Relaxed structures from a DFT study of Fe on Si's site at the Lomer edge dislocation in Si (Fd-3m)

They can include metastable forms and reference structures, such as a clean host or a free molecule. Learned potentials proposed many of the starting structures, and made any amorphous part.

The defect in the dipole's cell (FeSi559, net moment 2 μB), relaxed in r2SCAN:
560
Lattice="19.118 -19.3038 -1.9265 19.1181 19.3038 1.9234 0 0 15.3992" pbc="T T T"
Si 19.183 -17.249 -0.004
Si 21.203 -15.868 -0.004
Si 17.371 -15.846 -0.004
Si 15.876 -11.691 -0.009
Si 19.614 -11.745 -0.005
Si 23.461 -11.736 -0.004
Si 12.087 -11.605 -0.027
Si 25.444 -10.372 -0.003
Si 10.207 -10.278 -0.002
Si 14.016 -10.328 -0.018
Si 17.768 -10.326 -0.005
Si 21.542 -10.35 -0.004
Si 8.274 -6.47 -0.002
Si 12.115 -6.471 -0.003
Si 15.823 -6.315 0
Si 19.532 -6.195 -0.002
Si 23.402 -6.165 -0.002
Si 27.354 -6.036 -0.002
Si 31.276 -6.04 -0.002
Si 10.195 -5.236 -0.002
Si 6.492 -5.019 -0.002
Si 13.899 -5.022 -0.002
Si 17.578 -4.821 -0.001
Si 21.399 -4.807 -0.001
Si 25.295 -4.736 -0.002
Si 33.339 -4.746 -0.001
Si 29.316 -4.573 -0.002
Si 9.004 -1.239 -0.002
Si 11.388 -1.241 -0.002
Si 5.404 -0.761 -0.002
Si 14.987 -0.763 -0.003
Si 1.528 -0.705 -0.004
Si 18.864 -0.709 -0.004
Si 22.741 -0.666 -0.004
Si 35.89 -0.663 -0.008
Si 31.972 -0.568 0.008
Si 26.705 -0.499 -0.025
Si 29.287 4.008 1.846
Si 18.841 -18.593 1.922
Si 17.57 -14.489 1.921
Si 21.387 -14.497 1.922
Si 19.522 -13.109 1.922
Si 23.389 -13.137 1.922
Si 15.818 -12.994 1.923
Si 10.197 -9.005 1.928
Si 14.031 -9.037 1.913
Si 17.776 -8.99 1.921
Si 21.547 -8.958 1.921
Si 25.448 -8.936 1.922
Si 29.313 -8.931 1.922
Si 8.264 -7.744 1.923
Si 12.129 -7.744 1.924
Si 15.877 -7.641 1.918
Si 19.622 -7.566 1.922
Si 23.468 -7.57 1.922
Si 27.376 -7.486 1.922
Si 10.195 -3.989 1.922
Si 6.584 -3.716 1.922
Si 13.808 -3.72 1.922
Si 17.393 -3.463 1.924
Si 21.225 -3.433 1.922
Si 25.184 -3.323 1.913
Si 33.464 -3.35 1.927
Si 29.319 -3.11 1.923
Si 8.507 -2.474 1.922
Si 11.885 -2.476 1.922
Si 4.983 -2.095 1.923
Si 15.408 -2.098 1.922
Si 19.205 -2.055 1.923
Si 23.07 -2.017 1.922
Si 35.561 -2.017 1.919
Si 27.084 -1.864 1.908
Si 31.569 -1.907 1.93
Si 7.935 1.897 1.923
Si 12.455 1.895 1.923
Si 3.928 2.023 1.923
Si 16.462 2.021 1.922
Si 20.325 2.053 1.921
Si 24.132 2.113 1.919
Si 34.501 2.098 1.919
Si 27.637 2.46 1.917
Si 30.984 2.491 1.91
Si 10.195 3.109 1.923
Si 6.037 3.342 1.923
Si 14.352 3.34 1.923
Si 18.305 3.434 1.922
Si 22.136 3.458 1.922
Si 25.736 3.735 1.889
Si 32.907 3.727 1.916
Si 8.255 7.481 1.923
Si 12.134 7.479 1.923
Si 16.046 7.565 1.922
Si 19.892 7.557 1.92
Si 23.619 7.622 1.92
Si 10.195 8.922 1.923
Si 14.063 8.929 1.923
Si 17.964 8.951 1.921
Si 21.73 8.985 1.92
Si 25.457 9.01 1.916
Si 23.685 12.993 1.92
Si 16.113 13.132 1.924
Si 19.976 13.109 1.923
Si 18.111 14.497 1.923
Si 21.929 14.486 1.922
Si 27.397 7.771 1.988
Si 19.191 -17.25 3.848
Si 21.208 -15.867 3.847
Si 17.381 -15.843 3.848
Si 19.622 -11.742 3.849
Si 23.464 -11.735 3.847
Si 25.446 -10.371 3.848
Si 10.198 -10.292 3.849
Si 17.776 -10.321 3.849
Si 21.547 -10.346 3.848
Si 8.274 -6.467 3.847
Si 12.118 -6.469 3.848
Si 15.816 -6.328 3.848
Si 19.531 -6.197 3.847
Si 23.402 -6.161 3.844
Si 27.353 -6.036 3.847
Si 31.276 -6.039 3.847
Si 10.197 -5.236 3.847
Si 6.491 -5.017 3.847
Si 13.901 -5.021 3.848
Si 17.572 -4.828 3.847
Si 21.397 -4.806 3.847
Si 25.297 -4.73 3.841
Si 33.34 -4.747 3.85
Si 29.315 -4.573 3.847
Si 9.004 -1.24 3.847
Si 11.387 -1.242 3.848
Si 5.407 -0.762 3.848
Si 14.983 -0.765 3.847
Si 1.534 -0.708 3.848
Si 18.857 -0.71 3.847
Si 22.737 -0.659 3.844
Si 35.895 -0.665 3.845
Si 26.678 -0.54 3.849
Si 31.953 -0.537 3.844
Si 7.543 0.546 3.848
Si 12.847 0.545 3.848
Si 3.598 0.669 3.848
Si 16.792 0.668 3.847
Si 20.668 0.71 3.847
Si 24.547 0.775 3.847
Si 34.087 0.769 3.846
Si 30.501 1.262 3.842
Si 10.194 4.57 3.848
Si 6.165 4.74 3.848
Si 14.224 4.738 3.848
Si 18.12 4.805 3.847
Si 21.937 4.814 3.847
Si 25.613 5.02 3.83
Si 33.011 5.022 3.845
Si 29.317 5.21 3.828
Si 8.23 6.033 3.848
Si 12.159 6.032 3.848
Si 16.117 6.164 3.848
Si 19.985 6.192 3.847
Si 23.688 6.309 3.843
Si 31.221 6.462 3.846
Si 17.961 10.342 3.847
Si 21.728 10.32 3.846
Si 25.464 10.291 3.847
Si 14.061 10.365 3.848
Si 16.042 11.729 3.849
Si 19.882 11.74 3.847
Si 23.618 11.68 3.846
Si 12.133 11.816 3.849
Si 22.114 15.847 3.844
Si 18.286 15.871 3.846
Si 20.303 17.253 3.845
Si 15.888 -11.684 3.85
Si 12.115 -11.574 3.856
Si 14.037 -10.306 3.852
Si 28.125 1.254 3.854
Si 27.405 6.453 3.876
Si 18.842 -18.593 5.773
Si 17.57 -14.489 5.775
Si 21.387 -14.498 5.773
Si 19.522 -13.11 5.774
Si 23.39 -13.138 5.773
Si 15.817 -12.996 5.776
Si 10.196 -9.005 5.77
Si 14.032 -9.034 5.788
Si 17.777 -8.987 5.776
Si 21.55 -8.953 5.774
Si 25.448 -8.935 5.773
Si 29.313 -8.93 5.772
Si 8.263 -7.742 5.772
Si 12.127 -7.744 5.774
Si 15.878 -7.639 5.78
Si 19.624 -7.563 5.775
Si 23.472 -7.563 5.773
Si 27.375 -7.484 5.773
Si 10.195 -3.989 5.772
Si 6.583 -3.716 5.772
Si 13.808 -3.719 5.772
Si 17.391 -3.465 5.77
Si 21.223 -3.433 5.771
Si 25.171 -3.339 5.772
Si 33.46 -3.342 5.771
Si 29.316 -3.112 5.772
Si 8.507 -2.474 5.772
Si 11.885 -2.476 5.772
Si 4.984 -2.095 5.773
Si 15.407 -2.097 5.772
Si 19.202 -2.057 5.771
Si 23.066 -2.015 5.771
Si 35.564 -2.019 5.771
Si 27.065 -1.894 5.773
Si 31.565 -1.889 5.771
Si 7.937 1.896 5.773
Si 12.453 1.894 5.773
Si 3.932 2.022 5.773
Si 16.457 2.02 5.773
Si 20.316 2.053 5.772
Si 24.114 2.1 5.776
Si 34.513 2.1 5.772
Si 27.624 2.48 5.774
Si 30.998 2.479 5.774
Si 10.194 3.109 5.773
Si 6.04 3.343 5.773
Si 14.349 3.34 5.773
Si 18.299 3.435 5.773
Si 22.126 3.458 5.773
Si 25.707 3.727 5.765
Si 32.917 3.725 5.774
Si 29.31 3.994 5.791
Si 8.256 7.481 5.774
Si 12.133 7.48 5.774
Si 16.043 7.566 5.773
Si 19.887 7.559 5.772
Si 23.618 7.62 5.77
Si 27.391 7.743 5.792
Si 10.195 8.923 5.774
Si 14.061 8.93 5.773
Si 17.962 8.952 5.773
Si 21.729 8.984 5.771
Si 25.463 9.003 5.771
Si 23.681 12.999 5.767
Si 16.114 13.131 5.775
Si 19.975 13.11 5.771
Si 18.11 14.498 5.771
Si 21.926 14.491 5.769
Si 19.185 -17.251 7.699
Si 21.204 -15.869 7.698
Si 17.373 -15.847 7.7
Si 15.875 -11.689 7.706
Si 19.614 -11.744 7.7
Si 23.461 -11.736 7.698
Si 12.083 -11.604 7.734
Si 25.444 -10.372 7.698
Si 10.198 -10.279 7.7
Si 14.013 -10.327 7.718
Si 17.767 -10.325 7.701
Si 21.542 -10.348 7.698
Si 8.273 -6.466 7.697
Si 12.117 -6.467 7.698
Si 15.825 -6.313 7.698
Si 19.535 -6.192 7.698
Si 23.404 -6.159 7.701
Si 27.354 -6.035 7.698
Si 31.276 -6.039 7.697
Si 10.195 -5.234 7.697
Si 6.491 -5.017 7.697
Si 13.901 -5.019 7.698
Si 17.579 -4.818 7.698
Si 21.401 -4.802 7.699
Si 25.298 -4.728 7.704
Si 33.34 -4.747 7.692
Si 29.315 -4.573 7.698
Si 9.004 -1.241 7.697
Si 11.387 -1.242 7.698
Si 5.407 -0.763 7.698
Si 14.983 -0.764 7.698
Si 1.535 -0.708 7.699
Si 18.856 -0.712 7.697
Si 22.734 -0.663 7.699
Si 35.896 -0.666 7.696
Si 26.677 -0.542 7.699
Si 31.956 -0.542 7.7
Si 7.544 0.546 7.698
Si 12.847 0.545 7.698
Si 3.598 0.669 7.699
Si 16.792 0.667 7.698
Si 20.667 0.708 7.697
Si 24.545 0.769 7.701
Si 34.088 0.767 7.696
Si 28.127 1.249 7.693
Si 30.504 1.254 7.7
Si 10.194 4.57 7.699
Si 6.165 4.74 7.699
Si 14.224 4.737 7.699
Si 18.12 4.804 7.699
Si 21.937 4.814 7.698
Si 25.615 5.024 7.696
Si 33.01 5.02 7.703
Si 8.23 6.033 7.699
Si 12.159 6.032 7.699
Si 16.116 6.163 7.699
Si 19.985 6.192 7.698
Si 23.687 6.309 7.696
Si 27.404 6.465 7.716
Si 31.217 6.458 7.712
Si 17.961 10.341 7.698
Si 21.726 10.323 7.694
Si 25.456 10.303 7.686
Si 14.06 10.365 7.699
Si 16.042 11.726 7.698
Si 19.879 11.743 7.696
Si 23.612 11.689 7.692
Si 12.132 11.816 7.699
Si 22.115 15.846 7.696
Si 18.288 15.869 7.697
Si 20.305 17.252 7.696
Si 29.31 5.209 7.758
Si 18.831 -18.596 9.623
Si 17.548 -14.493 9.628
Si 21.376 -14.499 9.624
Si 19.509 -13.114 9.625
Si 23.383 -13.139 9.623
Si 15.796 -13.003 9.631
Si 10.196 -8.999 9.622
Si 14.042 -9.016 9.624
Si 17.779 -8.985 9.623
Si 21.549 -8.956 9.622
Si 25.448 -8.935 9.622
Si 29.313 -8.93 9.622
Si 8.263 -7.739 9.622
Si 12.128 -7.739 9.623
Si 15.887 -7.628 9.622
Si 19.626 -7.563 9.622
Si 23.47 -7.569 9.623
Si 27.377 -7.485 9.622
Si 10.195 -3.989 9.622
Si 6.583 -3.716 9.623
Si 13.809 -3.718 9.624
Si 17.395 -3.46 9.624
Si 21.227 -3.431 9.625
Si 33.466 -3.352 9.616
Si 25.185 -3.323 9.633
Si 29.319 -3.11 9.623
Si 8.507 -2.473 9.623
Si 11.885 -2.475 9.623
Si 4.983 -2.095 9.624
Si 15.408 -2.097 9.623
Si 19.206 -2.053 9.625
Si 23.072 -2.015 9.626
Si 35.562 -2.018 9.623
Si 27.083 -1.863 9.641
Si 31.571 -1.912 9.614
Si 7.935 1.896 9.623
Si 12.455 1.894 9.624
Si 3.929 2.022 9.624
Si 16.462 2.02 9.623
Si 20.323 2.052 9.623
Si 24.127 2.105 9.627
Si 34.503 2.096 9.624
Si 27.637 2.454 9.63
Si 30.987 2.479 9.632
Si 10.194 3.109 9.624
Si 6.038 3.342 9.623
Si 14.352 3.34 9.624
Si 18.305 3.434 9.624
Si 22.135 3.456 9.623
Si 25.732 3.721 9.62
Si 32.908 3.721 9.629
Si 8.255 7.481 9.624
Si 12.133 7.479 9.624
Si 16.044 7.565 9.624
Si 19.889 7.558 9.624
Si 23.614 7.628 9.616
Si 27.374 7.79 9.607
Si 10.194 8.923 9.624
Si 14.061 8.929 9.624
Si 17.962 8.95 9.624
Si 21.725 8.988 9.619
Si 25.442 9.029 9.616
Si 23.682 12.999 9.62
Si 16.113 13.131 9.62
Si 19.975 13.112 9.621
Si 18.109 14.5 9.622
Si 21.926 14.491 9.622
Si 29.295 3.992 9.734
Si 19.118 -17.242 11.547
Si 21.165 -15.869 11.547
Si 17.277 -15.847 11.546
Si 15.887 -11.683 11.547
Si 19.619 -11.743 11.547
Si 23.463 -11.735 11.547
Si 25.446 -10.372 11.547
Si 10.208 -10.29 11.539
Si 14.045 -10.297 11.549
Si 17.777 -10.321 11.548
Si 21.545 -10.349 11.547
Si 8.273 -6.465 11.547
Si 12.116 -6.467 11.549
Si 15.823 -6.315 11.549
Si 19.532 -6.195 11.547
Si 23.402 -6.164 11.547
Si 27.354 -6.036 11.547
Si 31.276 -6.039 11.547
Si 10.195 -5.234 11.548
Si 6.49 -5.016 11.548
Si 13.9 -5.02 11.549
Si 17.578 -4.82 11.548
Si 21.399 -4.807 11.547
Si 25.296 -4.735 11.548
Si 33.339 -4.746 11.545
Si 29.316 -4.573 11.547
Si 9.004 -1.239 11.548
Si 11.388 -1.241 11.549
Si 5.404 -0.762 11.55
Si 14.987 -0.763 11.549
Si 31.972 -0.575 11.536
Si 7.541 0.546 11.548
Si 12.85 0.545 11.548
Si 3.593 0.668 11.549
Si 16.8 0.667 11.548
Si 20.682 0.708 11.548
Si 24.57 0.754 11.539
Si 34.069 0.756 11.545
Si 30.513 1.195 11.518
Si 10.195 4.571 11.548
Si 6.161 4.74 11.549
Si 14.23 4.737 11.549
Si 18.134 4.804 11.549
Si 21.964 4.812 11.548
Si 25.623 5.03 11.541
Si 8.228 6.032 11.549
Si 12.162 6.031 11.549
Si 16.124 6.162 11.549
Si 23.699 6.324 11.544
Si 27.431 6.485 11.507
Si 17.959 10.344 11.547
Si 21.725 10.326 11.543
Si 25.457 10.303 11.544
Si 14.06 10.366 11.548
Si 16.04 11.73 11.547
Si 19.878 11.744 11.546
Si 23.613 11.688 11.547
Si 12.133 11.817 11.548
Si 22.114 15.847 11.548
Si 18.286 15.871 11.549
Si 20.303 17.253 11.548
Si 12.128 -11.565 11.55
Si 1.529 -0.706 11.551
Si 18.865 -0.708 11.551
Si 22.743 -0.662 11.553
Si 35.889 -0.663 11.551
Si 26.704 -0.497 11.574
Si 28.152 1.315 11.598
Si 32.979 5.017 11.559
Si 20 6.189 11.55
Si 31.157 6.411 11.595
Si 29.256 5.133 11.75
Si 25.863 3.703 13.447
Si 18.83 -18.595 13.472
Si 17.544 -14.493 13.466
Si 21.374 -14.499 13.469
Si 19.505 -13.115 13.469
Si 23.382 -13.14 13.47
Si 15.79 -13.003 13.464
Si 10.192 -9.009 13.465
Si 14.042 -9.017 13.474
Si 17.779 -8.985 13.473
Si 21.55 -8.956 13.472
Si 25.449 -8.936 13.472
Si 29.314 -8.93 13.472
Si 8.264 -7.742 13.47
Si 12.125 -7.745 13.471
Si 15.887 -7.628 13.475
Si 19.625 -7.563 13.472
Si 23.47 -7.568 13.472
Si 27.377 -7.485 13.472
Si 10.195 -3.989 13.473
Si 6.584 -3.716 13.473
Si 13.808 -3.719 13.473
Si 17.393 -3.463 13.473
Si 21.224 -3.436 13.473
Si 33.463 -3.351 13.472
Si 25.176 -3.337 13.473
Si 29.318 -3.111 13.473
Si 8.507 -2.473 13.473
Si 11.885 -2.476 13.473
Si 4.983 -2.097 13.474
Si 15.408 -2.098 13.473
Si 19.205 -2.057 13.473
Si 23.068 -2.023 13.473
Si 35.563 -2.024 13.471
Si 27.069 -1.886 13.473
Si 31.571 -1.904 13.473
Si 7.928 1.898 13.473
Si 12.464 1.896 13.473
Si 3.903 2.025 13.473
Si 16.491 2.023 13.473
Si 20.398 2.062 13.473
Si 24.263 2.071 13.484
Si 34.343 2.119 13.47
Si 30.69 2.491 13.458
Si 28.287 2.813 13.488
Si 10.195 3.111 13.473
Si 6.024 3.342 13.473
Si 14.368 3.34 13.473
Si 18.347 3.434 13.473
Si 22.24 3.463 13.473
Si 32.681 3.726 13.47
Fe 27.665 5.062 13.544
Si 8.256 7.481 13.473
Si 12.134 7.48 13.473
Si 16.044 7.566 13.473
Si 19.889 7.56 13.471
Si 23.609 7.633 13.465
Si 27.394 7.758 13.478
Si 10.195 8.923 13.473
Si 14.062 8.93 13.473
Si 17.962 8.953 13.472
Si 21.722 8.994 13.468
Si 25.457 9.006 13.459
Si 23.682 12.999 13.473
Si 16.113 13.132 13.472
Si 19.975 13.11 13.472
Si 18.11 14.497 13.472
Si 21.926 14.49 13.473
Si 29.251 5.114 15.209
Si 7.541 0.546 15.398
Si 12.85 0.545 15.398
Si 3.592 0.669 15.398
Si 16.8 0.667 15.397
Si 20.681 0.707 15.398
Si 24.569 0.747 15.418
Si 34.071 0.758 15.397
Si 30.518 1.211 15.417
Si 28.158 1.309 15.358
Si 10.195 4.571 15.398
Si 6.16 4.74 15.397
Si 14.23 4.738 15.397
Si 18.135 4.804 15.395
Si 21.966 4.813 15.394
Si 25.641 5.049 15.359
Si 32.97 5.018 15.383
Si 8.228 6.032 15.397
Si 12.162 6.031 15.397
Si 16.125 6.162 15.396
Si 20.002 6.19 15.393
Si 23.702 6.324 15.384
Si 31.145 6.413 15.356
Si 27.415 6.539 15.443
Si 17.961 10.344 15.397
Si 21.727 10.324 15.396
Si 25.466 10.29 15.388
Si 14.061 10.365 15.398
Si 16.041 11.73 15.398
Si 19.88 11.743 15.397
Si 23.62 11.679 15.394
Si 12.133 11.817 15.398
Si 22.115 15.845 15.398
Si 18.288 15.867 15.398
Si 20.304 17.25 15.398
